Relaxed structures from a DFT study of the etch step (*O)3SiF + CH2F2(g) → (*O)2SiF2 + *OCH2F (CH2F2 breaking the Si-O back bond) on α-cristobalite SiO2(101) with 4.9 single silanols per nm²

They can include metastable forms and reference structures, such as a clean host or a free molecule. Learned potentials proposed many of the starting structures, and made any amorphous part.

A slab (CF3H17O63Si32), relaxed in r2SCAN+rVV10 with the first 40 atoms held:
116
Lattice="12.8567 0 0 -2.0524 12.6918 0 0 0 25" pbc="T T F"
H 7.08 2.814 6
H 3.353 5.987 6
H -0.375 9.16 6
H 8.755 12.333 6
H 1.73 0.184 6.474
H 10.859 3.357 6.474
H 7.132 6.53 6.474
H 3.405 9.703 6.474
O 5.86 1.102 7.332
O 2.133 4.275 7.332
O 11.262 7.448 7.332
O 7.535 10.621 7.332
Si 6.589 2.542 7.355
Si 2.862 5.715 7.355
Si -0.866 8.888 7.355
Si 8.264 12.061 7.355
Si 2.254 0.295 7.843
O 9.267 0.518 7.774
Si 11.383 3.467 7.843
O 5.539 3.691 7.774
Si 7.656 6.64 7.843
O 1.812 6.864 7.774
Si 3.929 9.813 7.843
O 10.941 10.037 7.774
O 0 2.816 7.898
O 9.129 5.989 7.898
O 5.402 9.162 7.898
O 1.675 12.335 7.898
Si 5.232 0.017 8.345
O 2.383 1.84 8.29
Si 1.505 3.19 8.345
O 11.512 5.013 8.29
Si 10.634 6.363 8.345
O 7.785 8.186 8.29
Si 6.907 9.536 8.345
O 4.058 11.358 8.29
O 7.806 2.577 8.414
O 4.078 5.75 8.414
O 0.351 8.923 8.414
O 9.481 12.096 8.414
Si 9.108 1.722 8.849
Si 10.775 11.237 8.85
O 10.408 2.678 8.863
Si 5.377 4.89 8.853
O 6.678 5.847 8.863
Si 1.65 8.066 8.856
O 2.954 9.02 8.864
O -0.773 12.187 8.866
O 5.264 0.635 9.835
O 1.537 3.834 9.822
O 10.67 7.011 9.819
O 6.903 10.169 9.831
O 5.189 4.291 10.341
O 10.531 10.665 10.338
O 8.938 1.153 10.351
O 1.46 7.518 10.366
O 0.133 2.132 11.235
O 9.197 5.348 11.207
Si 4.604 0.392 11.282
Si 0.884 3.567 11.268
Si 9.994 6.757 11.256
O 5.481 8.522 11.302
Si 6.274 9.933 11.296
O 1.77 11.666 11.272
O 3.584 1.599 11.606
O -0.154 4.756 11.611
O 8.981 7.963 11.594
O 5.268 11.147 11.661
Si 9.441 1.387 11.873
Si 5.676 4.502 11.873
Si 1.927 7.693 11.908
Si 11.057 10.837 11.858
O -0.33 10.188 11.987
O 10.903 0.759 12.123
O 7.155 3.9 12.107
O 3.402 7.087 12.14
O 9.56 2.952 12.242
O 5.782 6.07 12.225
O -1.649 12.395 12.261
O 5.766 0.422 12.411
Si 12.457 1.099 12.373
O 2.049 3.602 12.39
Si 8.693 4.309 12.352
O 11.153 6.752 12.385
Si 4.954 7.444 12.399
O 2.02 9.246 12.363
O 7.457 9.958 12.393
Si 1.176 10.627 12.365
O 8.378 0.631 12.826
Si 3.361 2.725 12.752
O 4.639 3.712 12.834
Si -0.39 5.884 12.752
O 0.886 6.877 12.843
Si 8.759 9.071 12.757
O 10.04 10.055 12.844
Si 5.073 12.319 12.753
O -0.171 1.783 13.834
O 8.9 5.01 13.81
O 1.295 11.403 13.787
O 5.131 8.034 13.897
H 0.733 1.743 14.178
O 3.008 1.999 14.165
H 9.791 4.946 14.18
O -0.745 5.171 14.171
H 6.027 8.178 14.225
O 8.411 8.337 14.164
F 4.903 11.673 14.181
H 3.38 1.121 14.312
H -0.371 4.3 14.341
H 8.721 7.433 14.288
H 1.243 10.867 14.591
H 3.396 9.626 14.961
H 2.645 7.965 15.098
C 2.806 8.937 15.563
F 1.556 9.51 15.779
F 3.382 8.774 16.77

A slab (CF3H17O63Si32), relaxed in r2SCAN+rVV10 with the first 40 atoms held:
116
Lattice="12.8567 0 0 -2.0524 12.6918 0 0 0 25" pbc="T T F"
H 7.08 2.814 6
H 3.353 5.987 6
H -0.375 9.16 6
H 8.755 12.333 6
H 1.73 0.184 6.474
H 10.859 3.357 6.474
H 7.132 6.53 6.474
H 3.405 9.703 6.474
O 5.86 1.102 7.332
O 2.133 4.275 7.332
O 11.262 7.448 7.332
O 7.535 10.621 7.332
Si 6.589 2.542 7.355
Si 2.862 5.715 7.355
Si -0.866 8.888 7.355
Si 8.264 12.061 7.355
Si 2.254 0.295 7.843
O 9.267 0.518 7.774
Si 11.383 3.467 7.843
O 5.539 3.691 7.774
Si 7.656 6.64 7.843
O 1.812 6.864 7.774
Si 3.929 9.813 7.843
O 10.941 10.037 7.774
O 0 2.816 7.898
O 9.129 5.989 7.898
O 5.402 9.162 7.898
O 1.675 12.335 7.898
Si 5.232 0.017 8.345
O 2.383 1.84 8.29
Si 1.505 3.19 8.345
O 11.512 5.013 8.29
Si 10.634 6.363 8.345
O 7.785 8.186 8.29
Si 6.907 9.536 8.345
O 4.058 11.358 8.29
O 7.806 2.577 8.414
O 4.078 5.75 8.414
O 0.351 8.923 8.414
O 9.481 12.096 8.414
Si 9.108 1.722 8.848
Si 10.776 11.237 8.85
O 10.408 2.678 8.863
Si 5.377 4.89 8.853
O 6.679 5.847 8.863
Si 1.65 8.066 8.857
O 2.954 9.02 8.864
O -0.773 12.188 8.866
O 5.265 0.635 9.835
O 1.535 3.833 9.823
O 10.668 7.011 9.819
O 6.903 10.17 9.831
O 8.938 1.15 10.348
O 5.191 4.294 10.343
O 10.535 10.663 10.339
O 1.455 7.521 10.367
O 0.135 2.128 11.235
O 9.197 5.345 11.207
Si 4.603 0.386 11.281
Si 0.884 3.565 11.269
Si 9.993 6.755 11.255
O 5.489 8.514 11.297
Si 6.275 9.927 11.296
O 1.772 11.659 11.268
O 3.581 1.591 11.607
O -0.157 4.75 11.614
O 8.978 7.959 11.596
O 5.266 11.137 11.667
Si 9.444 1.384 11.869
Si 5.677 4.499 11.876
Si 1.928 7.688 11.909
Si 11.062 10.834 11.859
O -0.325 10.187 11.992
O 10.904 0.754 12.12
O 7.156 3.898 12.11
O 3.404 7.079 12.12
O 9.562 2.949 12.238
O 5.784 6.066 12.236
O -1.646 12.392 12.262
O 5.766 0.417 12.41
Si 12.458 1.095 12.373
O 2.05 3.598 12.39
Si 8.695 4.306 12.352
O 11.152 6.752 12.384
Si 4.951 7.439 12.394
O 2.027 9.24 12.365
O 7.459 9.957 12.394
Si 1.184 10.62 12.366
Si 5.075 12.317 12.749
O 8.38 0.627 12.823
Si 3.36 2.719 12.751
O 4.64 3.704 12.833
Si -0.391 5.882 12.751
O 0.886 6.87 12.839
Si 8.76 9.07 12.757
O 10.044 10.052 12.843
O -0.174 1.776 13.835
O 8.908 5.002 13.81
O 1.306 11.404 13.784
O 5.121 8.045 13.888
H 0.731 1.742 14.177
O 3.01 1.989 14.164
H 9.803 4.946 14.171
O -0.758 5.175 14.17
H 6.019 8.165 14.221
O 8.412 8.34 14.167
F 4.907 11.682 14.185
H 3.361 1.099 14.291
H 8.729 7.439 14.296
H -0.36 4.319 14.362
H 1.348 10.89 14.602
H 3.516 9.343 15.019
C 3.27 9.683 16.024
F 1.911 9.978 16.067
H 3.811 10.577 16.338
F 3.487 8.686 16.906

A slab (CF3H17O63Si32), relaxed in r2SCAN+rVV10 with the first 40 atoms held:
116
Lattice="12.8567 0 0 -2.0524 12.6918 0 0 0 25" pbc="T T F"
H 7.08 2.814 6
H 3.353 5.987 6
H -0.375 9.16 6
H 8.755 12.333 6
H 1.73 0.184 6.474
H 10.859 3.357 6.474
H 7.132 6.53 6.474
H 3.405 9.703 6.474
O 5.86 1.102 7.332
O 2.133 4.275 7.332
O 11.262 7.448 7.332
O 7.535 10.621 7.332
Si 6.589 2.542 7.355
Si 2.862 5.715 7.355
Si -0.866 8.888 7.355
Si 8.264 12.061 7.355
Si 2.254 0.295 7.843
O 9.267 0.518 7.774
Si 11.383 3.467 7.843
O 5.539 3.691 7.774
Si 7.656 6.64 7.843
O 1.812 6.864 7.774
Si 3.929 9.813 7.843
O 10.941 10.037 7.774
O 0 2.816 7.898
O 9.129 5.989 7.898
O 5.402 9.162 7.898
O 1.675 12.335 7.898
Si 5.232 0.017 8.345
O 2.383 1.84 8.29
Si 1.505 3.19 8.345
O 11.512 5.013 8.29
Si 10.634 6.363 8.345
O 7.785 8.186 8.29
Si 6.907 9.536 8.345
O 4.058 11.358 8.29
O 7.806 2.577 8.414
O 4.078 5.75 8.414
O 0.351 8.923 8.414
O 9.481 12.096 8.414
Si 9.109 1.721 8.846
O 10.407 2.679 8.864
Si 5.379 4.892 8.851
O 6.68 5.849 8.862
Si 1.649 8.064 8.852
O 2.952 9.02 8.864
Si 10.778 11.237 8.851
O -0.774 12.191 8.865
O 5.231 0.637 9.839
O 1.533 3.842 9.816
O 10.668 7.016 9.818
O 6.912 10.17 9.831
O 8.942 1.144 10.347
O 5.211 4.302 10.346
O 1.447 7.48 10.344
O 10.558 10.662 10.343
O 0.125 2.15 11.237
O 9.198 5.371 11.225
Si 4.591 0.414 11.305
Si 0.877 3.584 11.261
Si 9.999 6.779 11.26
O 5.479 8.538 11.304
Si 6.281 9.939 11.295
O 1.771 11.684 11.326
O -0.165 4.771 11.599
O 8.99 7.986 11.6
O 5.283 11.165 11.649
O 3.589 1.628 11.662
Si 9.458 1.388 11.862
Si 5.7 4.533 11.873
Si 1.948 7.664 11.874
Si 11.082 10.849 11.864
O -0.309 10.203 12.025
O 10.913 0.756 12.122
O 7.17 3.909 12.135
O 3.418 7.035 12.07
O 9.576 2.957 12.213
O 5.823 6.1 12.222
O -1.627 12.411 12.246
O 2.075 9.226 12.265
O 5.788 0.452 12.403
Si 12.469 1.105 12.372
O 2.044 3.629 12.377
Si 8.716 4.315 12.357
O 11.159 6.774 12.387
Si 4.945 7.448 12.388
O 7.46 9.971 12.398
Si 1.214 10.587 12.389
Si -0.383 5.901 12.743
Si 5.087 12.334 12.736
O 8.389 0.652 12.832
Si 3.363 2.787 12.779
O 4.663 3.752 12.838
O 0.901 6.878 12.829
Si 8.77 9.096 12.763
O 10.048 10.085 12.844
O -0.162 1.778 13.838
O 8.941 4.965 13.834
O 5.049 8.043 13.887
O 1.305 11.195 13.888
H 6.62 2.416 14.147
H 0.728 1.702 14.208
O 3.001 2.169 14.231
H 9.853 4.949 14.16
O -0.752 5.188 14.161
O 8.433 8.376 14.178
F 4.907 11.7 14.171
H 8.767 7.486 14.327
H 5.925 8.21 14.253
H -0.322 4.351 14.365
H 2.062 10.968 14.432
H 3.711 1.782 14.757
C 6.505 2.3 15.225
F 5.462 1.421 15.453
H 7.385 1.902 15.732
F 6.163 3.488 15.769

A slab (CF3H17O63Si32), relaxed in r2SCAN+rVV10 with the first 40 atoms held:
116
Lattice="12.8567 0 0 -2.0524 12.6918 0 0 0 25" pbc="T T F"
H 7.08 2.814 6
H 3.353 5.987 6
H -0.375 9.16 6
H 8.755 12.333 6
H 1.73 0.184 6.474
H 10.859 3.357 6.474
H 7.132 6.53 6.474
H 3.405 9.703 6.474
O 5.86 1.102 7.332
O 2.133 4.275 7.332
O 11.262 7.448 7.332
O 7.535 10.621 7.332
Si 6.589 2.542 7.355
Si 2.862 5.715 7.355
Si -0.866 8.888 7.355
Si 8.264 12.061 7.355
Si 2.254 0.295 7.843
O 9.267 0.518 7.774
Si 11.383 3.467 7.843
O 5.539 3.691 7.774
Si 7.656 6.64 7.843
O 1.812 6.864 7.774
Si 3.929 9.813 7.843
O 10.941 10.037 7.774
O 0 2.816 7.898
O 9.129 5.989 7.898
O 5.402 9.162 7.898
O 1.675 12.335 7.898
Si 5.232 0.017 8.345
O 2.383 1.84 8.29
Si 1.505 3.19 8.345
O 11.512 5.013 8.29
Si 10.634 6.363 8.345
O 7.785 8.186 8.29
Si 6.907 9.536 8.345
O 4.058 11.358 8.29
O 7.806 2.577 8.414
O 4.078 5.75 8.414
O 0.351 8.923 8.414
O 9.481 12.096 8.414
Si 9.107 1.72 8.847
Si 5.377 4.893 8.847
Si 10.778 11.239 8.849
O 10.407 2.676 8.864
O 6.68 5.846 8.866
Si 1.648 8.065 8.855
O 2.954 9.018 8.864
O -0.772 12.19 8.864
O 5.272 0.634 9.836
O 1.558 3.825 9.827
O 10.649 6.994 9.83
O 6.918 10.165 9.832
O 8.926 1.13 10.338
O 5.174 4.31 10.34
O 10.551 10.676 10.343
O 1.442 7.506 10.356
O 0.152 2.105 11.209
Si 4.646 0.366 11.294
Si 0.914 3.532 11.272
O 9.249 5.337 11.305
Si 10.032 6.754 11.3
O 5.518 8.497 11.3
Si 6.314 9.907 11.302
O 1.831 11.633 11.295
O 3.61 1.558 11.64
O -0.119 4.714 11.636
O 9.025 7.957 11.666
O 5.286 11.098 11.683
Si 9.467 1.34 11.85
Si -1.739 10.834 11.85
Si 5.708 4.494 11.854
Si 1.959 7.654 11.885
O -0.274 10.174 11.947
O 10.934 0.701 12.045
O 7.174 3.852 12.032
O 3.441 7.028 12.03
O 9.586 2.903 12.225
Si 12.473 1.069 12.338
O 5.829 6.048 12.272
O 2.079 9.2 12.347
O -1.58 12.393 12.271
O 5.819 0.402 12.41
O 2.072 3.517 12.404
Si 8.702 4.247 12.371
O 11.229 6.749 12.385
Si 4.971 7.41 12.372
O 7.496 9.934 12.395
Si 1.232 10.577 12.377
O 8.438 0.567 12.824
Si 3.42 2.701 12.769
O 4.678 3.715 12.835
Si -0.338 5.856 12.768
O 0.952 6.829 12.842
Si 8.823 9.098 12.808
O 10.105 10.078 12.849
Si 5.113 12.285 12.763
O -0.224 1.774 13.802
O 8.763 4.825 13.887
O 5.209 7.95 13.889
O 1.342 11.182 13.874
H 1.205 12.122 14.027
O 3.203 1.961 14.204
H 9.62 5.112 14.224
O -0.677 5.15 14.192
H 4.772 8.759 14.169
F 4.942 11.633 14.19
H 0.617 1.641 14.252
H -0.427 4.225 14.288
O 8.649 8.465 14.283
H 7.785 8.097 14.489
F 6.771 2.298 14.679
H 3.811 2.206 14.914
H 6.342 4.235 14.954
C 6.419 3.303 15.514
F 5.17 2.996 16.021
H 7.118 3.341 16.349

A slab (FH15O63Si32), relaxed in r2SCAN+rVV10 with the first 40 atoms held:
111
Lattice="12.8567 0 0 -2.0524 12.6918 0 0 0 25" pbc="T T F"
H 7.08 2.814 6
H 3.353 5.987 6
H -0.375 9.16 6
H 8.755 12.333 6
H 1.73 0.184 6.474
H 10.859 3.357 6.474
H 7.132 6.53 6.474
H 3.405 9.703 6.474
O 5.86 1.102 7.332
O 2.133 4.275 7.332
O 11.262 7.448 7.332
O 7.535 10.621 7.332
Si 6.589 2.542 7.355
Si 2.862 5.715 7.355
Si -0.866 8.888 7.355
Si 8.264 12.061 7.355
Si 2.254 0.295 7.843
O 9.267 0.518 7.774
Si 11.383 3.467 7.843
O 5.539 3.691 7.774
Si 7.656 6.64 7.843
O 1.812 6.864 7.774
Si 3.929 9.813 7.843
O 10.941 10.037 7.774
O 0 2.816 7.898
O 9.129 5.989 7.898
O 5.402 9.162 7.898
O 1.675 12.335 7.898
Si 5.232 0.017 8.345
O 2.383 1.84 8.29
Si 1.505 3.19 8.345
O 11.512 5.013 8.29
Si 10.634 6.363 8.345
O 7.785 8.186 8.29
Si 6.907 9.536 8.345
O 4.058 11.358 8.29
O 7.806 2.577 8.414
O 4.078 5.75 8.414
O 0.351 8.923 8.414
O 9.481 12.096 8.414
Si 9.109 1.722 8.848
O 10.409 2.678 8.863
Si 5.378 4.891 8.853
O 6.679 5.848 8.863
Si 1.649 8.065 8.854
O 2.952 9.02 8.865
Si 10.777 11.237 8.85
O -0.773 12.189 8.865
O 5.258 0.631 9.838
O 1.538 3.836 9.821
O 10.67 7.015 9.817
O 6.903 10.165 9.834
O 8.941 1.152 10.35
O 5.195 4.303 10.347
O 10.546 10.665 10.341
O 1.442 7.498 10.353
O 0.139 2.13 11.231
O 9.195 5.354 11.204
Si 4.605 0.398 11.291
Si 0.883 3.568 11.265
Si 9.993 6.762 11.253
O 5.477 8.527 11.313
Si 6.275 9.933 11.301
O 1.76 11.678 11.296
O 3.593 1.61 11.618
O -0.163 4.749 11.607
O 8.982 7.968 11.594
O 5.277 11.155 11.665
Si 9.446 1.392 11.87
Si 5.682 4.519 11.879
Si 1.93 7.666 11.888
Si 11.066 10.84 11.863
O -0.322 10.191 12.011
O 10.907 0.762 12.123
O 7.158 3.908 12.116
O 3.402 7.046 12.084
O 9.566 2.959 12.233
O 5.794 6.085 12.24
O 2.038 9.224 12.317
O -1.641 12.399 12.264
O 5.771 0.426 12.416
Si 12.462 1.101 12.372
O 2.046 3.609 12.389
Si 8.698 4.315 12.35
O 11.152 6.754 12.382
Si 4.934 7.444 12.399
O 7.459 9.956 12.4
Si 1.198 10.6 12.365
Si -0.393 5.881 12.745
O 8.383 0.642 12.827
Si 3.364 2.745 12.754
O 4.641 3.731 12.836
O 0.886 6.867 12.833
Si 8.764 9.074 12.761
O 10.043 10.064 12.844
Si 5.081 12.325 12.757
O -0.165 1.788 13.832
O 8.915 5.013 13.808
O 1.35 11.322 13.82
O 5.039 8.039 13.899
H 0.741 1.753 14.17
O 3.005 2.036 14.176
H 9.815 4.964 14.161
O -0.756 5.169 14.164
H 5.911 8.25 14.249
O 8.445 8.341 14.174
F 4.919 11.691 14.189
H -0.376 4.302 14.339
H 8.701 7.417 14.266
H 3.45 1.207 14.381
H 1.507 10.761 14.582

A slab (CF3H17O63Si32), relaxed in r2SCAN+rVV10 with the first 40 atoms held:
116
Lattice="12.8567 0 0 -2.0524 12.6918 0 0 0 25" pbc="T T F"
H 7.08 2.814 6
H 3.353 5.987 6
H -0.375 9.16 6
H 8.755 12.333 6
H 1.73 0.184 6.474
H 10.859 3.357 6.474
H 7.132 6.53 6.474
H 3.405 9.703 6.474
O 5.86 1.102 7.332
O 2.133 4.275 7.332
O 11.262 7.448 7.332
O 7.535 10.621 7.332
Si 6.589 2.542 7.355
Si 2.862 5.715 7.355
Si -0.866 8.888 7.355
Si 8.264 12.061 7.355
Si 2.254 0.295 7.843
O 9.267 0.518 7.774
Si 11.383 3.467 7.843
O 5.539 3.691 7.774
Si 7.656 6.64 7.843
O 1.812 6.864 7.774
Si 3.929 9.813 7.843
O 10.941 10.037 7.774
O 0 2.816 7.898
O 9.129 5.989 7.898
O 5.402 9.162 7.898
O 1.675 12.335 7.898
Si 5.232 0.017 8.345
O 2.383 1.84 8.29
Si 1.505 3.19 8.345
O 11.512 5.013 8.29
Si 10.634 6.363 8.345
O 7.785 8.186 8.29
Si 6.907 9.536 8.345
O 4.058 11.358 8.29
O 7.806 2.577 8.414
O 4.078 5.75 8.414
O 0.351 8.923 8.414
O 9.481 12.096 8.414
Si 9.099 1.717 8.843
O 10.409 2.664 8.862
Si 5.379 4.891 8.852
O 6.678 5.85 8.86
Si 1.648 8.059 8.855
O 2.95 9.021 8.866
Si 10.769 11.236 8.851
O -0.774 12.182 8.867
O 1.586 3.855 9.81
O 10.74 7.079 9.784
O 6.914 10.179 9.831
O 5.246 0.58 9.871
O 8.875 1.158 10.349
O 5.236 4.288 10.345
O 1.471 7.424 10.331
O 10.459 10.696 10.34
O 9.193 5.49 11.096
Si 10.071 6.839 11.218
Si 4.622 0.345 11.345
O 0.384 2.1 11.292
Si 1.038 3.574 11.293
O 5.582 8.448 11.267
Si 6.328 9.879 11.3
O 1.765 11.634 11.368
O -0.08 4.684 11.649
O 9.092 8.05 11.594
Si 9.606 1.528 11.734
O 3.658 1.586 11.702
O 5.289 11.043 11.727
O 11.02 0.769 11.81
O -0.362 10.115 11.816
Si 11.058 10.829 11.836
O 9.831 3.118 11.919
Si 5.807 4.482 11.851
Si 1.975 7.615 11.861
O 7.308 3.889 12.019
O 3.472 7.044 12.059
Si 8.836 4.368 12.196
O 5.885 6.042 12.237
O 1.988 9.171 12.241
Si 12.527 1.075 12.305
O 11.224 6.725 12.344
Si 1.106 10.513 12.349
O -1.587 12.369 12.28
O 2.231 3.667 12.376
Si 5.014 7.396 12.373
O 7.497 9.947 12.407
O 5.791 0.279 12.493
Si -0.332 5.85 12.74
Si 3.509 2.762 12.815
O 0.969 6.795 12.833
Si 8.813 9.103 12.788
O 4.837 3.675 12.854
O 10.072 10.107 12.896
O 8.652 1.054 12.976
Si 4.567 11.686 12.995
F 3.537 10.66 13.626
O 9.085 4.95 13.7
O 12.565 1.774 13.779
O 5.153 8.02 13.859
O 0.897 11.072 13.857
H 10.012 4.986 13.989
O -0.758 5.18 14.168
H 6.04 8.113 14.224
O 8.466 8.337 14.177
F 5.487 11.89 14.25
C 8.883 1.508 14.258
O 3.317 2.167 14.305
H 9.087 2.58 14.294
H 8.855 7.471 14.331
H 11.91 1.438 14.405
H -0.297 4.373 14.421
H 1.665 11.044 14.431
H 2.562 1.593 14.46
F 10.029 0.878 14.783
H 8.053 1.227 14.897

A slab (CF3H17O63Si32), relaxed in r2SCAN+rVV10 with the first 40 atoms held:
116
Lattice="12.8567 0 0 -2.0524 12.6918 0 0 0 25" pbc="T T F"
H 7.08 2.814 6
H 3.353 5.987 6
H -0.375 9.16 6
H 8.755 12.333 6
H 1.73 0.184 6.474
H 10.859 3.357 6.474
H 7.132 6.53 6.474
H 3.405 9.703 6.474
O 5.86 1.102 7.332
O 2.133 4.275 7.332
O 11.262 7.448 7.332
O 7.535 10.621 7.332
Si 6.589 2.542 7.355
Si 2.862 5.715 7.355
Si -0.866 8.888 7.355
Si 8.264 12.061 7.355
Si 2.254 0.295 7.843
O 9.267 0.518 7.774
Si 11.383 3.467 7.843
O 5.539 3.691 7.774
Si 7.656 6.64 7.843
O 1.812 6.864 7.774
Si 3.929 9.813 7.843
O 10.941 10.037 7.774
O 0 2.816 7.898
O 9.129 5.989 7.898
O 5.402 9.162 7.898
O 1.675 12.335 7.898
Si 5.232 0.017 8.345
O 2.383 1.84 8.29
Si 1.505 3.19 8.345
O 11.512 5.013 8.29
Si 10.634 6.363 8.345
O 7.785 8.186 8.29
Si 6.907 9.536 8.345
O 4.058 11.358 8.29
O 7.806 2.577 8.414
O 4.078 5.75 8.414
O 0.351 8.923 8.414
O 9.481 12.096 8.414
Si 9.105 1.717 8.855
O 10.408 2.671 8.857
Si 5.375 4.891 8.851
O 6.677 5.846 8.861
Si 1.647 8.059 8.858
O 2.951 9.019 8.867
Si 10.77 11.239 8.852
O -0.77 12.179 8.866
O 1.586 3.883 9.793
O 10.73 7.067 9.789
O 6.903 10.155 9.84
O 5.263 0.571 9.873
O 5.183 4.289 10.341
O 1.45 7.455 10.346
O 10.453 10.724 10.349
O 8.942 1.171 10.374
O 9.042 5.604 11.105
O 0.277 2.126 11.176
Si 0.963 3.587 11.241
Si 10.02 6.885 11.212
Si 4.585 0.301 11.311
O 5.538 8.423 11.278
Si 6.282 9.859 11.294
O 1.715 11.596 11.28
O 9.117 8.164 11.55
O 3.606 1.537 11.643
O -0.14 4.708 11.589
O 5.225 11.027 11.677
Si 9.553 1.632 11.802
O 9.756 3.236 11.883
Si 5.714 4.464 11.861
Si 1.898 7.625 11.895
O -0.434 10.161 11.907
Si 10.998 10.901 11.86
O 7.225 3.911 12.023
O 10.969 0.915 12.063
O 3.398 7.079 12.117
Si 8.737 4.452 12.191
Si 12.531 1.172 12.343
O 2.152 3.646 12.339
O 5.767 6.014 12.283
O 1.887 9.175 12.318
Si 1.061 10.551 12.345
O -1.62 12.444 12.269
O 11.151 6.715 12.353
Si 4.95 7.401 12.403
O 7.42 9.942 12.43
O 5.695 0.212 12.518
Si 3.404 2.706 12.746
Si -0.41 5.822 12.731
O 4.742 3.609 12.837
O 0.883 6.784 12.837
Si 8.778 9.15 12.785
O 9.98 10.221 12.916
O 8.489 1.196 12.956
Si 4.536 11.643 12.977
F 3.575 10.579 13.647
O 8.967 5.043 13.694
O -0.089 1.908 13.779
O 1.003 11.263 13.815
O 5.126 8.033 13.881
H 0.814 1.871 14.128
H 9.858 4.926 14.058
O -0.81 5.084 14.126
O 8.479 8.32 14.146
C 8.467 1.813 14.203
O 2.986 2.025 14.168
H 7.927 2.761 14.165
H -0.523 4.168 14.239
H 8.828 7.425 14.228
H 6.022 8.13 14.224
F 5.509 11.881 14.183
H 3.252 1.108 14.301
H 1.645 10.926 14.445
F 9.764 2.102 14.613
H 8.041 1.129 14.931

A slab (CF3H17O63Si32), relaxed in r2SCAN+rVV10 with the first 40 atoms held:
116
Lattice="12.8567 0 0 -2.0524 12.6918 0 0 0 25" pbc="T T F"
H 7.08 2.814 6
H 3.353 5.987 6
H -0.375 9.16 6
H 8.755 12.333 6
H 1.73 0.184 6.474
H 10.859 3.357 6.474
H 7.132 6.53 6.474
H 3.405 9.703 6.474
O 5.86 1.102 7.332
O 2.133 4.275 7.332
O 11.262 7.448 7.332
O 7.535 10.621 7.332
Si 6.589 2.542 7.355
Si 2.862 5.715 7.355
Si -0.866 8.888 7.355
Si 8.264 12.061 7.355
Si 2.254 0.295 7.843
O 9.267 0.518 7.774
Si 11.383 3.467 7.843
O 5.539 3.691 7.774
Si 7.656 6.64 7.843
O 1.812 6.864 7.774
Si 3.929 9.813 7.843
O 10.941 10.037 7.774
O 0 2.816 7.898
O 9.129 5.989 7.898
O 5.402 9.162 7.898
O 1.675 12.335 7.898
Si 5.232 0.017 8.345
O 2.383 1.84 8.29
Si 1.505 3.19 8.345
O 11.512 5.013 8.29
Si 10.634 6.363 8.345
O 7.785 8.186 8.29
Si 6.907 9.536 8.345
O 4.058 11.358 8.29
O 7.806 2.577 8.414
O 4.078 5.75 8.414
O 0.351 8.923 8.414
O 9.481 12.096 8.414
Si 9.104 1.717 8.855
O 10.41 2.665 8.855
Si 5.37 4.889 8.851
O 6.677 5.839 8.861
Si 1.65 8.06 8.855
O 2.951 9.022 8.866
Si 10.771 11.239 8.851
O -0.771 12.18 8.865
O 1.593 3.9 9.786
O 10.737 7.032 9.805
O 6.899 10.157 9.84
O 5.271 0.574 9.869
O 5.136 4.285 10.332
O 1.47 7.463 10.344
O 8.952 1.177 10.386
O 10.463 10.729 10.351
O 0.326 2.149 11.185
Si 1.001 3.617 11.248
O 8.992 5.676 11.183
Si 10.054 6.89 11.25
O 5.631 8.332 11.248
O 1.685 11.594 11.231
Si 4.579 0.282 11.295
Si 6.292 9.806 11.289
O 3.604 1.513 11.643
O -0.098 4.727 11.62
O 9.213 8.222 11.563
O 5.159 10.899 11.686
Si 9.614 1.68 11.776
O 9.794 3.285 11.79
Si 5.725 4.407 11.835
O 7.231 3.83 11.874
Si 1.938 7.65 11.885
O -0.434 10.134 11.92
Si 11.016 10.911 11.857
O 11.018 0.948 12.066
O 3.437 7.093 12.1
Si 8.706 4.432 12.162
O -1.567 12.456 12.239
Si 12.589 1.184 12.339
O 2.205 3.662 12.329
O 5.782 5.943 12.307
O 1.943 9.209 12.289
Si 1.065 10.553 12.319
O 11.179 6.686 12.388
Si 5 7.351 12.389
O 7.431 9.944 12.421
O 5.692 0.151 12.495
Si 3.423 2.685 12.746
O 4.787 3.543 12.838
Si -0.349 5.838 12.777
O 0.913 6.848 12.835
Si 8.807 9.186 12.787
O 9.976 10.296 12.933
O 8.618 1.318 13.024
Si 4.519 11.584 12.976
O 8.861 4.985 13.681
O -0.06 1.883 13.795
F 3.596 10.579 13.773
O 1.027 11.286 13.78
O 5.192 8.02 13.851
H 0.849 1.906 14.132
O 8.505 8.356 14.148
F 5.572 11.908 14.092
O 2.974 2.002 14.159
H -0.573 4.169 14.236
O -0.553 5.132 14.214
H 6.09 8.076 14.198
H 3.217 1.076 14.278
C 9.087 1.298 14.321
H 9.153 4.338 14.333
H 8.96 7.519 14.291
H 1.666 10.946 14.411
H 9.82 0.506 14.486
F 9.763 2.504 14.612
H 8.248 1.247 15.007
